Relaxed surfaces of Cu5Ag (P4/mmm)

Miller indices refer to the conventional cell with roughly a = 2.7 Å, c = 10.8 Å. A slab's termination, or an adsorbate's site, needn't be the most stable one. Unless it was free, the lattice is the bulk crystal's, which may come from another functional.

A (001) slab (1 Ag and 5 Cu atoms), relaxed in r2SCAN with the first 2 atoms held:
6
Lattice="2.6666 0 0 0 2.6666 0 0 0 22.9249" pbc="T T F"
Cu 0 0 10.474
Cu 1.333 1.333 12.112
Cu 0 0 7.232
Cu 1.333 1.333 8.816
Cu 0 0 13.761
Ag 1.333 1.333 15.72

A (103) slab (5 Ag and 25 Cu atoms), relaxed in r2SCAN:
30
Lattice="2.6666 0 0 0 13.2018 0 0 0 23.1599" pbc="T T F"
Ag 1.333 4.912 7.112
Cu 0 2.433 7.249
Cu 1.333 0.326 7.386
Cu 0 7.224 7.507
Cu 1.333 9.328 7.54
Cu 0 11.427 7.501
Cu 0 0.938 9.375
Ag 1.333 3.341 9.373
Cu 0 5.669 9.485
Cu 1.333 7.787 9.538
Cu 1.333 12.032 9.507
Cu 0 9.917 9.564
Cu 1.333 6.223 11.549
Cu 0 12.589 11.537
Ag 1.333 1.753 11.58
Cu 0 4.12 11.623
Cu 0 8.354 11.58
Cu 1.333 10.486 11.611
Cu 0 6.792 13.596
Cu 1.333 8.921 13.622
Cu 1.333 4.677 13.653
Cu 0 11.039 13.675
Ag 1.333 0.166 13.787
Cu 0 2.569 13.785
Cu 1.333 7.381 15.62
Cu 0 5.282 15.659
Cu 0 9.484 15.652
Cu 1.333 3.18 15.774
Cu 0 1.074 15.911
Ag 1.333 11.797 16.048

A (102) slab (10 Ag and 50 Cu atoms), relaxed in r2SCAN:
60
Lattice="2.6666 0 0 0 23.5572 0 0 0 26.2879" pbc="T T F"
Cu 0 23.464 7.412
Cu 1.333 21.4 7.702
Ag 1.333 16.937 8.022
Cu 0 19.304 7.997
Cu 1.333 9.941 8.202
Ag 1.333 5.455 8.295
Cu 0 7.825 8.379
Cu 0 14.544 8.543
Cu 0 2.977 8.688
Cu 1.333 12.506 8.989
Cu 1.333 0.935 9.173
Cu 0 22.356 9.608
Cu 1.333 20.214 9.9
Cu 0 10.746 10.064
Cu 0 18.066 10.169
Cu 1.333 8.605 10.33
Cu 0 6.482 10.533
Ag 1.333 15.689 10.528
Ag 1.333 4.124 10.707
Cu 0 13.366 10.969
Cu 0 1.755 11.087
Cu 1.333 23.246 11.515
Cu 0 21.132 11.827
Cu 1.333 11.531 11.961
Cu 1.333 18.997 12.082
Cu 0 9.432 12.27
Cu 1.333 7.303 12.509
Cu 0 16.912 12.474
Cu 0 5.216 12.827
Ag 1.333 2.871 13.144
Ag 1.333 14.649 13.144
Cu 0 0.526 13.46
Cu 0 12.386 13.814
Cu 1.333 21.996 13.779
Cu 0 19.867 14.018
Cu 1.333 10.302 14.206
Cu 1.333 17.768 14.327
Cu 0 8.167 14.461
Cu 1.333 6.052 14.773
Cu 0 3.987 15.201
Cu 0 15.933 15.319
Ag 1.333 1.618 15.581
Ag 1.333 13.609 15.76
Cu 0 22.817 15.755
Cu 1.333 20.694 15.958
Cu 0 11.233 16.119
Cu 0 18.553 16.224
Cu 1.333 9.085 16.388
Cu 0 6.943 16.68
Cu 1.333 4.806 17.115
Cu 1.333 16.793 17.299
Cu 0 2.765 17.6
Cu 0 14.755 17.745
Cu 0 21.474 17.909
Ag 1.333 0.286 17.992
Cu 1.333 19.358 18.086
Cu 0 9.995 18.291
Ag 1.333 12.362 18.266
Cu 1.333 7.899 18.586
Cu 0 5.835 18.876

A (110) slab (6 Ag and 30 Cu atoms), relaxed in r2SCAN:
36
Lattice="3.7711 0 0 0 10.502 0 0 0 23.8278" pbc="T T F"
Ag 0 5.251 6.926
Cu 1.886 3.197 7.288
Cu 1.886 7.305 7.288
Cu 1.886 0 7.381
Cu 0 1.575 7.362
Cu 0 8.927 7.362
Ag 1.886 5.251 8.927
Cu 0 3.332 9.037
Cu 0 7.17 9.037
Cu 0 0 9.215
Cu 1.886 1.66 9.168
Cu 1.886 8.842 9.168
Ag 0 5.251 10.923
Cu 1.886 0 11.021
Cu 0 1.714 10.993
Cu 1.886 3.349 10.958
Cu 1.886 7.153 10.958
Cu 0 8.788 10.993
Cu 0 0 12.806
Cu 1.886 1.714 12.835
Cu 1.886 8.788 12.835
Cu 0 3.349 12.87
Ag 1.886 5.251 12.905
Cu 0 7.153 12.87
Cu 1.886 0 14.612
Cu 0 1.66 14.659
Cu 0 8.842 14.659
Cu 1.886 3.332 14.791
Cu 1.886 7.17 14.791
Ag 0 5.251 14.901
Cu 0 0 16.447
Cu 1.886 1.575 16.466
Cu 0 3.197 16.54
Cu 0 7.305 16.54
Cu 1.886 8.927 16.466
Ag 1.886 5.251 16.902

A (001) slab (4 Ag and 20 Cu atoms), relaxed in r2SCAN:
24
Lattice="2.6666 0 0 0 10.6664 0 0 0 24.902" pbc="T T F"
Ag 1.333 6.584 7.368
Ag 1.333 9.415 7.368
Cu 0 0.135 9.178
Cu 0 2.667 9.22
Cu 0 5.199 9.178
Cu 0 8 9.197
Cu 1.333 6.616 10.775
Cu 1.333 9.383 10.775
Cu 1.333 1.366 10.851
Cu 1.333 3.968 10.851
Cu 0 8 12.36
Cu 0 0 12.451
Cu 0 2.667 12.542
Cu 0 5.333 12.451
Cu 1.333 1.283 14.127
Cu 1.333 4.05 14.127
Cu 1.333 6.699 14.051
Cu 1.333 9.301 14.051
Cu 0 2.667 15.705
Cu 0 5.468 15.724
Cu 0 8 15.682
Cu 0 10.532 15.724
Ag 1.333 1.251 17.534
Ag 1.333 4.082 17.534
